Relaxed structures from a DFT study of an N dangling bond (backed by two Si and one Ga) near the interface of Si3N4 on the polar faces of Al0.25Ga0.75N

They can include metastable forms and reference structures, such as a clean host or a free molecule. Learned potentials proposed many of the starting structures, and made any amorphous part.

A reaction's end (Al20Ga55H22N146Si50, net moment 1 μB), relaxed in r2SCAN:
293
Lattice="11.4786 0 0 -0.4415 11.4701 0 -0.3003 -0.2072 23.7841" pbc="T T T"
H 7.271 10.309 0.016
N 10.196 1.204 0.471
N 0.042 6.633 0.542
N 9.173 4.412 0.679
N 6.989 1.982 0.776
N 3.831 2.718 0.834
N 0.749 3.525 0.837
N 6.09 5.029 0.768
N 2.126 8.899 0.835
N 10.562 9.681 0.815
N 4.302 11.083 0.775
N 1.635 0.418 0.938
N 3.102 5.806 0.939
N 8.302 7.372 0.918
N 5.243 8.043 0.906
N 7.466 10.423 1
Ga 8.74 2.499 1.239
Ga 10.139 7.859 1.329
Al 9.248 10.969 1.306
Ga 6.536 0.279 1.419
Ga 3.357 0.896 1.434
Al 0.404 1.68 1.35
Ga 5.688 3.189 1.396
Ga 10.95 4.874 1.4
Ga 7.834 5.573 1.446
Al 4.762 6.27 1.448
Ga 1.792 7.05 1.373
Al 0.839 10.188 1.406
Ga 2.578 4.1 1.456
Ga 6.985 8.633 1.541
Ga 3.901 9.332 1.491
N 8.789 2.513 3.247
N 9.226 10.935 3.224
N 0.357 1.753 3.266
N 10.963 4.843 3.31
N 10.101 7.839 3.288
N 0.861 10.072 3.316
N 6.527 0.204 3.365
N 3.49 0.952 3.379
N 5.661 3.318 3.353
N 2.576 4.054 3.401
N 7.824 5.544 3.367
N 4.823 6.325 3.369
N 1.736 7.108 3.369
N 6.947 8.61 3.448
N 3.897 9.317 3.416
Ga 1.683 0.442 3.915
Ga 10.096 1.238 3.935
Ga 6.996 2.01 3.929
Ga 9.2 4.283 3.95
Al 3.042 5.825 3.925
Ga 10.546 9.646 3.923
Ga 3.902 2.75 3.985
Ga 0.805 3.515 3.962
Al 6.086 5.053 3.972
Ga -0.033 6.606 3.989
Ga 8.331 7.339 3.976
Al 5.215 8.074 4.012
Al 2.137 8.852 3.992
Ga 7.454 10.432 3.965
Ga 4.344 11.14 4.03
N 1.693 0.452 5.886
N 10.094 1.22 5.886
N 6.987 1.951 5.897
N 3.895 2.742 5.926
N 0.776 3.538 5.917
N 9.251 4.294 5.899
N 6.105 5.035 5.856
N 3 5.835 5.85
N -0.03 6.552 5.94
N 8.334 7.352 5.911
N 5.191 8.12 5.892
N 2.165 8.843 5.893
N 10.533 9.644 5.873
N 7.42 10.449 5.917
N 4.37 11.121 5.981
Al 6.547 0.207 6.532
Ga 0.382 1.73 6.548
Ga 8.76 2.491 6.511
Ga 5.669 3.251 6.534
Ga 2.571 4.041 6.524
Al 10.982 4.795 6.519
Ga 7.87 5.549 6.499
Ga 4.776 6.31 6.521
Al 1.723 7.087 6.49
Ga 10.111 7.867 6.528
Ga 6.976 8.637 6.504
Al 3.894 9.358 6.523
Ga 0.83 10.135 6.54
Ga 9.209 10.909 6.538
Ga 3.454 0.955 6.56
N 6.537 0.209 8.434
N 10.993 4.781 8.414
N 7.822 5.541 8.434
N 1.731 7.082 8.381
N 6.944 8.616 8.448
N 3.923 9.316 8.412
N 3.423 0.986 8.52
N 0.414 1.69 8.515
N 8.757 2.493 8.45
N 5.63 3.272 8.488
N 2.616 3.991 8.488
N 4.829 6.3 8.482
N 10.104 7.899 8.468
N 0.844 10.173 8.509
N 9.21 10.904 8.488
Ga 9.198 4.301 9.026
Ga -0.038 6.594 9.02
Ga 8.312 7.348 9.013
Al 5.222 8.077 9.031
Ga 10.086 1.225 9.105
Ga 6.979 1.994 9.102
Al 3.907 2.736 9.11
Ga 0.841 3.501 9.12
Al 6.106 5.011 9.066
Ga 3.024 5.8 9.089
Ga 2.154 8.847 9.107
Ga 7.426 10.401 9.086
Ga 4.312 11.123 9.069
Al 1.712 0.438 9.151
Ga 10.556 9.683 9.184
N 9.199 4.306 10.947
N -0.012 6.636 10.941
N 8.341 7.368 10.921
N 5.208 8.066 10.919
N 10.07 1.283 11.046
N 3.916 2.734 11.008
N 6.127 4.973 10.961
N 7.427 10.401 11.048
N 4.268 11.033 11.007
N 1.664 0.427 11.055
N 7.047 1.978 11.062
N 0.824 3.48 11.126
N 2.97 5.819 11.051
N 2.18 8.79 11.078
N 10.551 9.74 11.2
Ga 10.972 4.858 11.511
Ga 6.466 0.172 11.591
Al 0.353 1.685 11.642
Al 8.792 2.57 11.578
Ga 7.857 5.606 11.585
Ga 4.797 6.249 11.563
Ga 10.095 7.889 11.595
Ga 6.982 8.586 11.559
Al 3.929 9.256 11.6
Ga 3.448 0.934 11.716
Ga 5.689 3.201 11.734
Ga 2.625 4.016 11.724
Al 1.671 7.057 11.67
Ga 9.128 11.017 11.757
Ga 0.935 10.106 11.85
H 0.262 1.502 13.224
H 3.469 1.002 13.272
N 6.128 0.111 13.426
N 9.014 2.939 13.372
N 10.806 5.211 13.428
N 6.974 8.264 13.445
N 8.086 5.771 13.497
N 4.995 6.087 13.473
N 9.998 7.822 13.492
N 1.417 7.112 13.554
N 4.059 8.685 13.556
N 5.475 3.094 13.721
N 2.994 4.288 13.681
N 9.041 0.002 13.8
H -0.013 4.539 13.85
N 1.549 9.796 13.815
Si 9.164 4.562 13.911
Si 8.399 7.412 14.003
Si 5.488 7.609 14.047
H 4.261 9.617 13.955
Si -0.214 6.839 14.111
Si 4.692 4.583 14.235
H 0.492 2.656 14.285
Si 2.386 8.333 14.318
Si 5.726 1.492 14.435
H 9.331 10.97 14.355
Si 6.97 11.228 14.49
Si 8.889 1.737 14.56
N 0.574 3.41 14.982
Si 0.894 10.593 15.107
N 7.332 1.414 15.19
Si 2.154 3.954 15.175
N 1.54 0.795 15.37
N 10.671 10.654 15.539
N 9.304 4.36 15.571
N 4.69 0.542 15.745
N 3.314 2.792 15.717
N 8.463 7.873 15.709
N 10.136 1.851 15.774
N 5.692 7.663 15.759
N 6.58 10.196 15.772
N -0.383 6.816 15.869
Si 10.661 3.468 16.024
N 4.695 4.846 15.963
N 2.812 8.049 16.008
Si -0.08 0.809 16.142
Si 3.043 1.191 16.108
H 9.105 5.135 16.184
N 1.944 5.307 16.25
Si 7.035 8.612 16.289
H 7.348 4.009 16.384
H 6.814 4.518 16.417
Si 9.798 7.601 16.749
Si 4.376 7.954 16.748
N 1.279 10.017 16.751
Si 5.263 10.908 16.75
Si 4.519 3.365 16.862
H 6.398 2.1 16.963
Si 0.486 5.784 17.015
Si 3.441 5.428 17.062
Si -0.367 10.203 17.158
N 4.239 9.61 17.363
N -0.379 4.221 17.473
Si 2.51 9.178 17.455
N 5.649 2.368 17.608
H 6.788 6.119 17.743
N 2.607 1.374 17.767
N 10.291 8.927 17.799
N -0.131 0.322 17.869
N 9.396 6.444 17.943
N 6.848 0.142 18.029
N 4.057 6.729 17.959
N 7.082 8.788 18.005
N 3.459 4.03 18.056
H 2.039 0.632 18.153
H 8.752 2.148 18.494
N 0.601 6.769 18.451
Si 7.926 6.013 18.664
Si 7.366 10.38 18.733
Si 2.657 2.741 18.794
Si 10.065 3.9 18.903
Si 5.905 1.28 19.019
N 9.648 2.219 18.972
N 8.351 4.442 19.195
Si 10.562 6.528 19.232
N 2.112 8.862 19.193
Si 10.364 0.697 19.276
N 8.975 10.688 19.359
Si 10.105 9.311 19.501
Si 6.505 8.143 19.572
Si 4.275 6.296 19.682
N 4.972 -0.054 19.816
N 1.285 3.035 19.823
Si 1.604 7.284 19.803
N 10.925 4.992 19.934
N 3.8 2.319 19.982
N 5.42 4.915 20.015
N 2.563 5.875 20.132
N 7.5 6.882 20.116
N 4.896 7.94 20.128
N 6.394 2.487 20.235
N 9.899 7.786 20.178
N 6.639 9.772 20.174
Si 7.109 4.052 20.295
N 2.138 0.332 20.358
Si 1.716 10.077 20.436
Si 1.12 4.664 20.471
N -0.029 9.9 20.455
Si 4.889 3.384 20.612
Si 3.768 0.756 20.652
Si 4.78 9.749 20.661
Si 1.122 1.605 20.91
N 10.983 0.945 20.998
H -0.388 10.714 20.971
Si 8.695 7.393 21.334
N 0.704 7.381 21.422
H 0.163 8.245 21.382
N 3.133 9.887 21.533
Si 7.259 10.112 21.773
N 8.361 0.301 22.012
N 7.347 4.331 22.034
N 0.772 4.838 22.184
N 9.546 6.042 22.221
N 8.21 8.77 22.182
N 4.068 0.952 22.331
N 4.505 3.658 22.269
N 5.528 10.16 22.263
H 7.558 0.846 22.351
Si 9.803 1.267 22.374
N 1.665 2.305 22.395
N 10.106 3.047 22.377
H 5.471 6.149 22.396
Si -0.163 6.251 22.506
Si 8.956 4.415 22.69
Si 5.763 4.758 22.799
Si 4.045 10.837 22.811
Si 3.42 2.422 22.898
Si 0.368 3.358 22.898
H 1.901 8.67 23.597
H 10.206 9.449 23.574
H 7.943 7.319 23.691
H 4.973 7.893 23.669

A reaction's end (Al20Ga55H22N146Si50, net moment 1 μB), relaxed in r2SCAN:
293
Lattice="11.4786 0 0 -0.4415 11.4701 0 -0.3003 -0.2072 23.7841" pbc="T T T"
H 7.272 10.308 0.016
N 10.197 1.204 0.47
N 0.043 6.633 0.541
N 9.173 4.412 0.679
N 6.989 1.982 0.776
N 3.831 2.718 0.833
N 0.749 3.525 0.837
N 6.09 5.029 0.767
N 2.126 8.899 0.834
N 10.562 9.681 0.814
N 4.302 11.083 0.774
N 1.635 0.418 0.937
N 3.102 5.806 0.938
N 8.302 7.372 0.917
N 5.243 8.043 0.906
N 7.467 10.423 1
Ga 8.74 2.499 1.239
Al 0.405 1.68 1.35
Ga 10.139 7.859 1.329
Al 9.249 10.969 1.306
Ga 6.537 0.279 1.418
Ga 3.358 0.896 1.434
Ga 5.688 3.189 1.395
Ga 10.95 4.874 1.399
Ga 7.835 5.573 1.446
Al 4.762 6.27 1.448
Ga 1.793 7.05 1.372
Al 0.839 10.188 1.405
Ga 2.579 4.1 1.455
Ga 6.986 8.633 1.541
Ga 3.902 9.332 1.49
N 8.789 2.513 3.246
N 9.226 10.935 3.224
N 0.358 1.753 3.265
N 10.964 4.843 3.31
N 10.102 7.839 3.288
N 0.861 10.072 3.316
N 6.527 0.204 3.365
N 3.491 0.952 3.379
N 5.662 3.318 3.352
N 2.576 4.054 3.401
N 7.824 5.544 3.366
N 4.824 6.325 3.368
N 1.736 7.108 3.368
N 6.947 8.61 3.448
N 3.897 9.317 3.415
Ga 1.684 0.442 3.914
Ga 10.096 1.239 3.935
Ga 6.997 2.01 3.928
Ga 9.201 4.283 3.949
Al 3.042 5.825 3.925
Ga 10.546 9.646 3.923
Ga 3.902 2.75 3.985
Ga 0.805 3.515 3.962
Al 6.086 5.053 3.972
Ga -0.033 6.606 3.989
Ga 8.331 7.339 3.975
Al 5.215 8.074 4.012
Al 2.137 8.852 3.991
Ga 7.455 10.432 3.965
Ga 4.344 11.14 4.03
N 3 5.835 5.85
N 1.693 0.452 5.885
N 10.095 1.22 5.886
N 6.987 1.951 5.897
N 3.895 2.742 5.925
N 0.776 3.538 5.916
N 9.252 4.294 5.898
N 6.106 5.035 5.856
N -0.03 6.552 5.939
N 8.334 7.352 5.91
N 5.191 8.12 5.892
N 2.165 8.843 5.892
N 10.534 9.644 5.873
N 7.421 10.449 5.916
N 4.37 11.121 5.98
Al 6.547 0.207 6.531
Ga 0.383 1.73 6.548
Ga 8.76 2.492 6.511
Ga 5.669 3.251 6.534
Ga 2.572 4.041 6.523
Al 10.982 4.795 6.518
Ga 7.871 5.549 6.498
Ga 4.776 6.31 6.521
Al 1.723 7.087 6.49
Ga 10.112 7.867 6.527
Ga 6.976 8.637 6.504
Al 3.894 9.358 6.522
Ga 0.83 10.135 6.54
Ga 9.21 10.909 6.537
Ga 3.454 0.955 6.559
N 6.537 0.209 8.434
N 8.757 2.493 8.45
N 10.993 4.781 8.414
N 7.822 5.541 8.434
N 1.731 7.082 8.381
N 6.944 8.616 8.448
N 3.923 9.316 8.412
N 3.423 0.986 8.519
N 0.414 1.69 8.514
N 5.631 3.272 8.487
N 2.616 3.991 8.487
N 4.83 6.3 8.482
N 10.104 7.899 8.468
N 0.844 10.173 8.508
N 9.21 10.904 8.488
Ga 9.198 4.301 9.025
Ga -0.038 6.594 9.019
Ga 8.313 7.347 9.013
Al 5.222 8.077 9.031
Ga 10.086 1.225 9.104
Ga 6.979 1.994 9.101
Al 3.907 2.736 9.109
Ga 0.841 3.501 9.12
Al 6.106 5.011 9.066
Ga 3.025 5.8 9.088
Ga 2.154 8.847 9.107
Ga 7.426 10.401 9.085
Ga 4.312 11.123 9.068
Al 1.713 0.438 9.15
Ga 10.557 9.683 9.183
N 9.199 4.306 10.946
N -0.012 6.636 10.941
N 8.341 7.368 10.921
N 5.208 8.066 10.919
N 10.07 1.283 11.046
N 3.916 2.734 11.007
N 6.128 4.973 10.961
N 7.427 10.401 11.048
N 4.268 11.033 11.007
N 1.664 0.427 11.054
N 7.048 1.978 11.061
N 0.824 3.48 11.125
N 2.97 5.819 11.051
N 2.18 8.79 11.078
N 10.552 9.74 11.2
Ga 10.972 4.858 11.511
Ga 6.466 0.172 11.591
Al 0.353 1.685 11.641
Al 8.792 2.57 11.578
Ga 7.857 5.606 11.585
Ga 4.797 6.249 11.563
Ga 10.095 7.889 11.594
Ga 6.982 8.586 11.559
Al 3.929 9.256 11.6
Ga 3.448 0.934 11.716
Ga 5.689 3.201 11.733
Ga 2.625 4.016 11.724
Al 1.671 7.057 11.67
Ga 0.935 10.106 11.85
Ga 9.129 11.017 11.756
H 0.263 1.502 13.224
H 3.469 1.002 13.272
N 6.128 0.111 13.426
N 9.014 2.939 13.372
N 10.806 5.211 13.428
N 6.974 8.264 13.445
N 8.086 5.771 13.497
N 4.995 6.087 13.473
N 9.999 7.822 13.491
N 1.417 7.111 13.554
N 4.059 8.684 13.555
N 5.475 3.093 13.721
N 2.994 4.288 13.681
N 9.041 0.001 13.8
H -0.013 4.538 13.849
N 1.549 9.796 13.814
Si 9.164 4.562 13.911
Si 8.4 7.412 14.003
Si 5.488 7.609 14.047
H 4.261 9.617 13.955
Si -0.214 6.839 14.111
Si 4.692 4.583 14.235
H 0.492 2.656 14.285
Si 2.386 8.333 14.318
Si 5.726 1.492 14.435
H 9.331 10.969 14.354
Si 6.97 11.228 14.49
Si 8.889 1.736 14.56
N 0.574 3.41 14.982
Si 0.894 10.592 15.107
N 7.333 1.414 15.19
Si 2.154 3.954 15.175
N 1.54 0.795 15.37
N 10.672 10.654 15.539
N 9.304 4.36 15.57
N 4.69 0.541 15.745
N 3.314 2.792 15.717
N 8.463 7.873 15.709
N 10.137 1.851 15.774
N 5.692 7.663 15.758
N 6.58 10.196 15.772
N -0.383 6.816 15.868
Si 10.661 3.468 16.024
N 4.694 4.846 15.963
N 2.812 8.049 16.008
Si -0.08 0.809 16.141
Si 3.043 1.191 16.108
H 9.105 5.134 16.184
N 1.944 5.307 16.249
Si 7.035 8.612 16.288
H 7.347 4.009 16.375
H 6.812 4.517 16.417
Si 9.798 7.601 16.749
Si 4.376 7.954 16.748
Si 5.263 10.908 16.75
N 1.279 10.017 16.75
Si 4.518 3.365 16.862
H 6.399 2.101 16.963
Si 0.486 5.784 17.015
Si 3.441 5.428 17.061
Si -0.367 10.203 17.157
N 4.239 9.61 17.363
N -0.379 4.221 17.473
Si 2.51 9.177 17.455
N 5.649 2.368 17.607
H 6.789 6.119 17.742
N 2.607 1.374 17.767
N 10.291 8.927 17.799
N -0.131 0.322 17.869
N 9.397 6.444 17.943
N 6.848 0.142 18.029
N 4.057 6.729 17.959
N 7.082 8.788 18.005
N 3.459 4.029 18.056
H 2.039 0.632 18.152
H 8.754 2.148 18.49
N 0.601 6.769 18.451
Si 7.926 6.013 18.663
Si 7.366 10.38 18.732
Si 2.657 2.741 18.794
Si 10.065 3.9 18.903
Si 5.906 1.28 19.019
N 9.648 2.219 18.971
N 8.351 4.442 19.195
Si 10.563 6.528 19.232
N 2.112 8.862 19.193
Si 10.364 0.697 19.275
N 8.975 10.688 19.359
Si 10.105 9.311 19.501
Si 6.505 8.143 19.572
Si 4.275 6.296 19.682
N 4.973 -0.054 19.815
N 1.285 3.035 19.823
Si 1.604 7.283 19.802
N 10.925 4.992 19.934
N 3.801 2.319 19.982
N 5.421 4.915 20.015
N 2.564 5.875 20.131
N 7.5 6.882 20.116
N 4.896 7.94 20.128
N 6.394 2.487 20.234
N 9.899 7.786 20.178
N 6.639 9.772 20.173
Si 7.109 4.052 20.295
N 2.138 0.332 20.357
Si 1.716 10.076 20.435
Si 1.12 4.664 20.471
N -0.029 9.899 20.454
Si 4.889 3.384 20.612
Si 3.768 0.756 20.652
Si 4.78 9.749 20.661
Si 1.122 1.605 20.91
N 10.983 0.945 20.998
H -0.388 10.714 20.97
Si 8.695 7.392 21.333
N 0.704 7.381 21.422
H 0.163 8.245 21.382
N 3.133 9.888 21.533
Si 7.259 10.112 21.773
N 8.361 0.301 22.012
N 7.347 4.331 22.034
N 0.772 4.838 22.184
N 9.546 6.042 22.221
N 8.21 8.77 22.181
N 4.068 0.952 22.33
N 4.505 3.658 22.268
N 5.528 10.16 22.262
H 7.558 0.846 22.35
Si 9.803 1.267 22.373
N 1.665 2.305 22.395
N 10.106 3.047 22.377
H 5.471 6.148 22.396
Si -0.163 6.251 22.506
Si 8.956 4.415 22.689
Si 5.764 4.758 22.799
Si 4.045 10.837 22.811
Si 3.42 2.422 22.898
Si 0.368 3.358 22.898
H 1.902 8.67 23.597
H 10.206 9.45 23.574
H 7.943 7.319 23.69
H 4.973 7.893 23.669

A reaction's end (Al20Ga55H22N146Si50, net moment 1 μB), relaxed in r2SCAN:
293
Lattice="11.4786 0 0 -0.4415 11.4701 0 -0.3003 -0.2072 23.7841" pbc="T T T"
H 7.269 10.32 0.02
N 10.195 1.201 0.476
N 0.04 6.631 0.541
N 9.172 4.408 0.682
N 6.988 1.981 0.782
N 3.83 2.716 0.836
N 0.748 3.522 0.84
N 6.088 5.027 0.768
N 2.124 8.899 0.838
N 10.561 9.681 0.818
N 4.302 11.08 0.779
N 1.634 0.417 0.944
N 3.1 5.806 0.944
N 8.302 7.371 0.918
N 5.242 8.043 0.908
N 7.466 10.424 1.005
Ga 8.74 2.498 1.242
Ga 10.138 7.858 1.33
Al 9.248 10.969 1.311
Ga 6.534 0.279 1.423
Ga 3.357 0.895 1.437
Al 0.403 1.679 1.354
Ga 5.687 3.189 1.397
Ga 10.95 4.873 1.4
Ga 7.834 5.573 1.445
Al 4.762 6.27 1.448
Ga 1.79 7.05 1.373
Al 0.838 10.189 1.41
Ga 2.577 4.098 1.456
Ga 6.985 8.633 1.54
Ga 3.9 9.331 1.494
N 9.226 10.938 3.23
N 0.357 1.755 3.27
N 8.789 2.515 3.251
N 10.963 4.846 3.312
N 10.102 7.843 3.29
N 0.86 10.076 3.321
N 6.526 0.207 3.37
N 3.489 0.955 3.383
N 5.661 3.322 3.356
N 2.574 4.057 3.404
N 7.824 5.548 3.368
N 4.823 6.329 3.37
N 1.735 7.113 3.37
N 6.947 8.614 3.449
N 3.896 9.321 3.419
Ga 1.683 0.446 3.918
Ga 10.096 1.242 3.941
Ga 6.996 2.014 3.931
Al 3.041 5.829 3.924
Ga 10.546 9.65 3.928
Ga 3.901 2.754 3.987
Ga 0.803 3.518 3.965
Ga 9.201 4.287 3.951
Al 6.086 5.057 3.973
Ga -0.034 6.61 3.99
Ga 8.331 7.343 3.975
Al 5.215 8.079 4.013
Al 2.136 8.857 3.995
Ga 7.454 10.435 3.967
Ga 4.343 11.144 4.033
N 2.998 5.844 5.849
N 1.692 0.46 5.891
N 10.096 1.228 5.893
N 6.987 1.958 5.902
N 3.895 2.751 5.929
N 0.774 3.544 5.92
N 9.252 4.3 5.901
N 6.106 5.043 5.858
N -0.031 6.559 5.941
N 8.335 7.36 5.911
N 5.191 8.13 5.892
N 2.163 8.853 5.896
N 10.535 9.652 5.88
N 7.422 10.456 5.92
N 4.369 11.129 5.984
Al 6.547 0.213 6.531
Ga 8.761 2.499 6.513
Ga 5.669 3.259 6.534
Ga 2.569 4.051 6.523
Al 10.982 4.802 6.522
Ga 7.873 5.558 6.497
Ga 4.774 6.32 6.518
Al 1.721 7.096 6.492
Ga 10.113 7.874 6.531
Ga 6.976 8.644 6.504
Al 3.893 9.366 6.524
Ga 0.831 10.145 6.549
Ga 9.21 10.916 6.542
Ga 3.453 0.964 6.563
Ga 0.384 1.738 6.558
N 6.537 0.216 8.435
N 10.992 4.791 8.418
N 7.827 5.553 8.433
N 1.727 7.096 8.381
N 6.945 8.626 8.448
N 3.922 9.329 8.413
N 3.422 1.001 8.526
N 0.417 1.7 8.529
N 8.758 2.502 8.455
N 5.631 3.284 8.492
N 2.612 4.006 8.484
N 4.828 6.316 8.477
N 10.106 7.911 8.473
N 0.847 10.191 8.522
N 9.212 10.915 8.494
Ga 9.2 4.312 9.03
Ga -0.038 6.604 9.026
Ga 8.315 7.36 9.015
Al 5.222 8.091 9.03
Ga 10.087 1.236 9.111
Ga 6.981 1.998 9.094
Al 3.899 2.756 9.104
Ga 0.842 3.516 9.132
Al 6.107 5.032 9.051
Ga 3.021 5.815 9.091
Ga 2.154 8.858 9.114
Ga 7.428 10.408 9.085
Ga 4.309 11.134 9.066
Al 1.718 0.453 9.17
Ga 10.56 9.693 9.19
N 6.129 5.001 10.945
N -0.016 6.644 10.948
N 8.344 7.382 10.924
N 5.211 8.088 10.917
N 3.903 2.764 11.003
N 9.195 4.313 10.954
N 2.965 5.842 11.038
N 7.431 10.411 11.046
N 4.263 11.05 11.006
N 1.687 0.454 11.095
N 10.068 1.296 11.056
N 7.04 1.981 11.066
N 0.819 3.494 11.132
N 2.18 8.807 11.082
N 10.559 9.755 11.21
Ga 10.97 4.868 11.523
Ga 6.465 0.167 11.591
Al 8.786 2.579 11.583
Ga 5.67 3.23 11.634
Ga 7.86 5.621 11.583
Ga 4.784 6.273 11.556
Ga 10.099 7.901 11.603
Ga 6.983 8.596 11.564
Al 3.929 9.269 11.608
Ga 3.476 0.969 11.712
Al 0.352 1.706 11.655
Al 1.671 7.072 11.677
Ga 2.604 4.057 11.782
Ga 9.131 11.025 11.757
Ga 0.944 10.117 11.87
H 0.229 1.506 13.232
H 3.716 1.123 13.29
N 6.092 0.007 13.423
N 8.941 2.947 13.392
N 10.801 5.204 13.449
N 8.078 5.772 13.498
N 5.008 6.112 13.454
N 1.395 7.153 13.549
N 9.993 7.82 13.497
N 6.979 8.284 13.452
N 4.057 8.695 13.558
N 5.572 3.143 13.727
N 2.95 4.278 13.655
N 9.022 -0.005 13.804
N 1.572 9.833 13.818
H -0.01 4.536 13.869
Si 9.157 4.571 13.928
H 6.542 3.397 13.954
Si 8.395 7.418 14.008
Si 5.488 7.62 14.045
H 4.261 9.63 13.952
Si -0.212 6.844 14.118
Si 4.551 4.66 14.21
H 0.452 2.643 14.293
Si 2.382 8.345 14.318
H 9.321 10.969 14.355
Si 5.604 1.343 14.45
Si 6.955 11.18 14.485
Si 8.838 1.718 14.567
N 0.558 3.383 15
N 7.26 1.38 15.145
Si 2.176 3.9 15.12
Si 0.893 10.604 15.113
N 1.522 0.805 15.381
N 10.666 10.648 15.536
N 9.24 4.346 15.597
N 3.37 2.739 15.709
N 8.462 7.859 15.716
N 4.655 0.462 15.77
N 10.093 1.839 15.772
N 5.686 7.654 15.758
N 6.585 10.176 15.791
N 4.682 4.847 15.943
N -0.386 6.797 15.871
Si 10.632 3.454 16.028
N 2.804 8.046 16.008
Si -0.104 0.807 16.14
Si 3.021 1.178 16.146
H 7.091 4.077 16.148
H 9.099 5.144 16.202
N 1.939 5.255 16.246
Si 7.032 8.588 16.299
Si 4.536 3.352 16.841
Si 9.802 7.588 16.753
Si 4.367 7.928 16.75
N 1.28 10.021 16.754
Si 5.265 10.864 16.78
H 6.408 2.063 16.939
Si 0.493 5.754 17.008
Si 3.427 5.399 17.058
Si -0.37 10.198 17.156
N 4.241 9.575 17.389
N 11.076 4.205 17.474
Si 2.505 9.164 17.456
N 5.675 2.355 17.591
H 6.802 6.053 17.699
N 2.589 1.352 17.794
N 10.295 8.917 17.799
N -0.15 0.315 17.866
N 9.395 6.433 17.942
N 6.849 0.121 18.037
N 4.045 6.704 17.957
N 7.08 8.767 18.013
N 3.485 4.008 18.057
H 2.024 0.619 18.194
N 0.602 6.747 18.446
H 8.745 2.136 18.499
Si 7.923 5.991 18.65
Si 7.367 10.359 18.74
Si 2.665 2.734 18.796
Si 10.058 3.884 18.909
Si 5.909 1.273 19.017
N 9.637 2.204 18.983
N 8.35 4.427 19.197
Si 10.563 6.51 19.228
N 2.103 8.849 19.195
Si 10.356 0.683 19.281
N 8.973 10.67 19.367
Si 10.106 9.296 19.502
Si 6.498 8.123 19.577
Si 4.269 6.277 19.678
N 4.973 -0.064 19.817
N 1.29 3.026 19.826
Si 1.601 7.268 19.799
N 10.923 4.977 19.936
N 3.802 2.305 19.987
N 5.42 4.904 20.021
N 2.559 5.859 20.134
N 7.496 6.861 20.106
N 4.89 7.922 20.13
N 6.394 2.477 20.235
N 9.897 7.769 20.175
N 6.635 9.753 20.178
Si 7.106 4.044 20.297
N 2.136 0.318 20.37
Si 1.713 10.063 20.44
Si 1.119 4.653 20.472
N -0.032 9.888 20.459
Si 4.889 3.372 20.615
Si 3.768 0.743 20.655
Si 4.777 9.735 20.663
Si 1.122 1.596 20.912
N 10.982 0.936 21.001
H -0.392 10.702 20.974
Si 8.692 7.373 21.327
N 0.702 7.369 21.42
H 0.16 8.233 21.379
N 3.133 9.876 21.537
Si 7.257 10.094 21.776
N 8.363 0.283 22.018
N 7.345 4.322 22.037
N 0.771 4.829 22.186
N 9.544 6.03 22.221
N 8.205 8.747 22.18
N 4.067 0.942 22.335
N 4.504 3.649 22.272
N 5.527 10.147 22.267
H 7.559 0.828 22.354
Si 9.803 1.257 22.376
N 1.663 2.296 22.398
N 10.104 3.037 22.381
H 5.471 6.143 22.396
Si -0.165 6.243 22.504
Si 8.955 4.405 22.691
Si 5.762 4.752 22.799
Si 4.046 10.828 22.814
Si 3.419 2.414 22.9
Si 0.366 3.35 22.9
H 1.9 8.672 23.6
H 10.207 9.451 23.577
H 7.944 7.323 23.691
H 4.971 7.895 23.671
